Relaxed crystal structures

SrLaCrTcO6 (P21), relaxed in r2SCAN+U:
{"group": "P2_1", "cell": {"a": 7.864, "b": 5.558, "c": 5.524, "beta": 90.35}, "sites": [["La", "2a", 0.2286, 0.496, 0.7687], ["Sr", "2a", 0.7614, 0.5004, 0.7333], ["Cr", "2a", -0.0002, -0.0011, 0.7491], ["Tc", "2a", 0.5004, -0.0019, 0.7504], ["O", "2a", 0.249, 0.5509, 0.2407], ["O", "2a", 0.7511, 0.4346, 0.2553], ["O", "2a", 0.5292, 0.7131, 0.9646], ["O", "2a", 0.4652, 0.2907, 0.5422], ["O", "2a", 0.9728, 0.7377, 0.9886], ["O", "2a", 0.0285, 0.2657, 0.5172]]}

SrLaCrTcO6 (P21), relaxed in HSE06:
{"group": "P2_1", "cell": {"a": 7.839, "b": 5.537, "c": 5.514, "beta": 90.29}, "sites": [["La", "2a", 0.2287, 0.496, 0.771], ["Sr", "2a", 0.7617, 0.5017, 0.7327], ["Cr", "2a", -0.0001, -0.0002, 0.7487], ["Tc", "2a", 0.5004, -0.0007, 0.7501], ["O", "2a", 0.2497, 0.5523, 0.2388], ["O", "2a", 0.7503, 0.4344, 0.2561], ["O", "2a", 0.5306, 0.716, 0.9665], ["O", "2a", 0.4641, 0.2907, 0.541], ["O", "2a", 0.9729, 0.7377, 0.9877], ["O", "2a", 0.029, 0.2682, 0.5187]]}

Sr2CrOsO6 (I4/m), relaxed in r2SCAN+U:
{"group": "I4/m", "cell": {"a": 5.504, "c": 7.857}, "sites": [["Sr", "4d", 0, 0.5, 0.25], ["Cr", "2a", 0, 0, 0], ["Os", "2b", 0, 0, 0.5], ["O", "4e", 0, 0, 0.2508], ["O", "8h", 0.2804, 0.2209, 0]]}

Sr2CrOsO6 (P-3m1), relaxed in r2SCAN+U:
{"group": "P-3m1", "cell": {"a": 5.564, "c": 13.739}, "sites": [["Sr", "2c", 0, 0, 0.2512], ["Sr", "2d", "1/3", "2/3", 0.094], ["Sr", "2d", "1/3", "2/3", 0.404], ["Cr", "1a", 0, 0, 0], ["Os", "1b", 0, 0, 0.5], ["Os", "2d", "1/3", "2/3", 0.8415], ["Cr", "2d", "1/3", "2/3", 0.6564], ["O", "6i", 0.5078, 0.4922, 0.2496], ["O", "6i", 0.8347, 0.1653, 0.0812], ["O", "6i", 0.8356, 0.1644, 0.418]]}

Sr2CrOsO6 (C2/m), relaxed in r2SCAN+U:
{"group": "C2/m", "cell": {"a": 9.635, "b": 5.549, "c": 13.797, "beta": 92.34}, "sites": [["Sr", "4i", 0.0076, 0, 0.2513], ["Sr", "4i", 0.3297, 0, 0.4036], ["Sr", "4i", 0.3398, 0, 0.0915], ["Cr", "2a", 0, 0, 0], ["Cr", "4i", 0.3418, 0, 0.6552], ["Os", "2c", 0, 0, 0.5], ["Os", "4i", 0.3208, 0, 0.842], ["O", "4i", 0.1405, 0, 0.9018], ["O", "4i", 0.1882, 0, 0.5594], ["O", "4i", 0.4874, 0, 0.7645], ["O", "8j", 0.0563, 0.2467, 0.4085], ["O", "8j", 0.1071, 0.25, 0.0708], ["O", "8j", 0.2471, 0.2645, 0.2569]]}
